Relaxed surfaces of NbHfO4 (C2/m)

Miller indices refer to the conventional cell with roughly a = 9.7 Å, b = 6.2 Å, c = 4.8 Å, beta = 90.5°. A slab's termination, or an adsorbate's site, needn't be the most stable one. Unless it was free, the lattice is the bulk crystal's, which may come from another functional.

A (20-1) slab (6 Hf, 6 Nb and 24 O atoms), relaxed in r2SCAN:
36
Lattice="6.2315 0 0 -3.1158 6.723 0 0 0 25.0028" pbc="T T F"
O 3.116 0.036 7.788
O 3.116 6.706 7.788
O 1.529 2.071 8.818
O 4.702 2.071 8.818
O -1.528 4.672 8.821
O 1.528 4.672 8.821
Nb 1.558 0.01 8.908
Nb 4.674 0.01 8.908
Hf 3.116 3.373 8.985
Hf 0 3.371 9.295
O 3.116 0.065 10.342
O 3.116 6.682 10.343
O 3.116 3.369 10.884
O 0 3.37 11.176
Hf 3.116 0.167 12.5
O 1.45 1.353 12.503
O 4.781 1.353 12.503
Nb 1.798 3.371 12.501
Nb 4.433 3.371 12.501
O -1.45 5.389 12.5
O 1.45 5.389 12.5
Hf 3.116 6.576 12.503
O 0 3.372 13.827
O 3.116 3.373 14.118
O 3.116 0.061 14.66
O 3.116 6.678 14.66
Hf 0 3.372 15.708
Hf 3.116 3.37 16.017
Nb 1.558 0.009 16.095
Nb 4.674 0.009 16.095
O 1.528 2.07 16.182
O 4.704 2.07 16.182
O -1.529 4.671 16.185
O 1.529 4.671 16.185
O 3.116 0.037 17.215
O 3.116 6.706 17.215

A (201) slab (8 Hf, 8 Nb and 32 O atoms), relaxed in r2SCAN:
48
Lattice="6.2315 0 0 -3.1158 6.9692 0 0 0 27.7956" pbc="T T F"
O -1.549 6.958 7.325
O 1.549 6.958 7.325
Hf 3.116 6.784 8.445
Hf 3.116 0.136 8.476
O 0 2.085 8.59
O 0 4.843 8.584
O 3.116 2.199 8.744
O 3.116 4.72 8.699
Nb -1.404 3.464 9.081
Nb 1.404 3.464 9.081
O -1.572 6.931 10.058
O 1.572 6.931 10.058
O -1.513 3.477 10.946
O 1.513 3.477 10.946
Nb -1.74 6.941 11.94
Nb 1.74 6.941 11.94
O 3.116 1.289 12.102
O 0 1.482 12.185
O 3.116 5.433 12.155
O 0 5.617 12.219
Hf 3.116 3.265 12.361
Hf 0 3.639 12.525
O 1.613 3.437 13.689
O 4.618 3.437 13.689
O 1.502 0 14.106
O 4.729 0 14.106
Hf 0 6.768 15.27
Hf 0 0.173 15.435
O 3.116 1.955 15.61
O 0 4.79 15.577
O 3.116 4.973 15.641
O 0 2.149 15.694
Nb 1.74 3.466 15.856
Nb 4.491 3.466 15.856
O -1.513 6.93 16.849
O 1.513 6.93 16.849
O 1.572 3.476 17.738
O 4.659 3.476 17.738
Nb -1.404 6.942 18.715
Nb 1.404 6.942 18.715
O 0 1.238 19.052
O 3.116 5.687 19.097
O 3.116 1.353 19.205
O 0 5.564 19.212
Hf 0 3.301 19.32
Hf 3.116 3.623 19.351
O 1.549 3.449 20.471
O 4.682 3.449 20.471
